Relaxed structures: Ba5Mg

Films of Ba5Mg with (100) faces were cut to different thicknesses. Each has the bulk's composition, and bare surfaces. The in-plane lattice was held at the bulk's, and all atoms relaxed.

The (100) surface of Ba5Mg (C2/m), 6.8 Å film, relaxed in r2SCAN:
6
Lattice="10.9609 0 0 0 4.4933 0 0 0 17.4936" pbc="T T F"
Ba 6.304 0 6.681
Ba 10.483 0 6.681
Ba 2.913 2.247 8.747
Mg 8.393 2.247 8.747
Ba 6.304 0 10.813
Ba 10.483 0 10.813

The (100) surface of Ba5Mg (C2/m), 6.8 Å film, relaxed in PBEsol:
6
Lattice="10.3994 0 0 0 4.351 0 0 0 17.4936" pbc="T T F"
Ba 5.87 0 6.69
Ba 10.057 0 6.69
Ba 2.764 2.175 8.747
Mg 7.963 2.175 8.747
Ba 5.87 0 10.803
Ba 10.057 0 10.804

The (100) surface of Ba5Mg (C2/m), 13.6 Å film, relaxed in r2SCAN:
12
Lattice="10.9609 0 0 0 4.4933 0 0 0 24.3134" pbc="T T F"
Ba 10.48 0 6.434
Ba 6.143 0 6.527
Mg 8.297 2.247 8.492
Ba 2.907 2.247 8.85
Ba 10.525 0 10.469
Ba 6.285 0 10.868
Ba 2.454 2.247 13.445
Ba 9.175 2.247 13.844
Ba 5.832 0 15.463
Mg 0.442 0 15.822
Ba 2.596 2.247 17.786
Ba 9.22 2.247 17.88

The (100) surface of Ba5Mg (C2/m), 20.5 Å film, relaxed in r2SCAN:
18
Lattice="10.9609 0 0 0 4.4933 0 0 0 31.1331" pbc="T T F"
Ba 10.403 0 6.327
Ba 6.11 0 6.409
Mg 8.236 2.247 8.399
Ba 2.853 2.247 8.688
Ba 10.485 0 10.354
Ba 6.212 0 10.759
Ba 2.442 2.247 13.24
Ba 9.058 2.247 13.697
Mg 0.345 0 15.567
Ba 5.826 0 15.567
Ba 2.594 2.247 17.436
Ba 9.21 2.247 17.893
Ba 5.44 0 20.374
Ba 1.167 0 20.779
Ba 8.799 2.247 22.445
Mg 3.416 2.247 22.734
Ba 5.542 0 24.724
Ba 1.249 0 24.806

The (100) surface of Ba5Mg (C2/m), 20.5 Å film, relaxed in PBEsol:
18
Lattice="10.3994 0 0 0 4.351 0 0 0 31.1331" pbc="T T F"
Ba 5.776 0 6.64
Ba 10.098 0 6.593
Mg 7.904 2.175 8.636
Ba 2.8 2.175 8.926
Ba 10.091 0 10.586
Ba 5.908 0 10.93
Ba 2.421 2.175 13.316
Ba 8.541 2.175 13.688
Mg 0.328 0 15.567
Ba 5.527 0 15.567
Ba 2.514 2.175 17.445
Ba 8.634 2.175 17.817
Ba 5.147 0 20.203
Ba 0.964 0 20.547
Ba 8.255 2.175 22.207
Mg 3.151 2.175 22.497
Ba 0.957 0 24.54
Ba 5.279 0 24.493

The (100) surface of Ba5Mg (C2/m), 20.5 Å film, relaxed in r2SCAN+D3(BJ):
18
Lattice="10.8323 0 0 0 4.4508 0 0 0 31.1331" pbc="T T F"
Ba 6.005 0 6.427
Ba 10.319 0 6.365
Mg 8.131 2.225 8.431
Ba 2.826 2.225 8.745
Ba 10.369 0 10.39
Ba 6.133 0 10.793
Ba 2.429 2.225 13.257
Ba 8.938 2.225 13.699
Mg 0.341 0 15.567
Ba 5.758 0 15.567
Ba 2.577 2.225 17.435
Ba 9.086 2.225 17.877
Ba 5.383 0 20.34
Ba 1.147 0 20.743
Ba 8.689 2.225 22.388
Mg 3.384 2.225 22.702
Ba 5.51 0 24.706
Ba 1.196 0 24.768
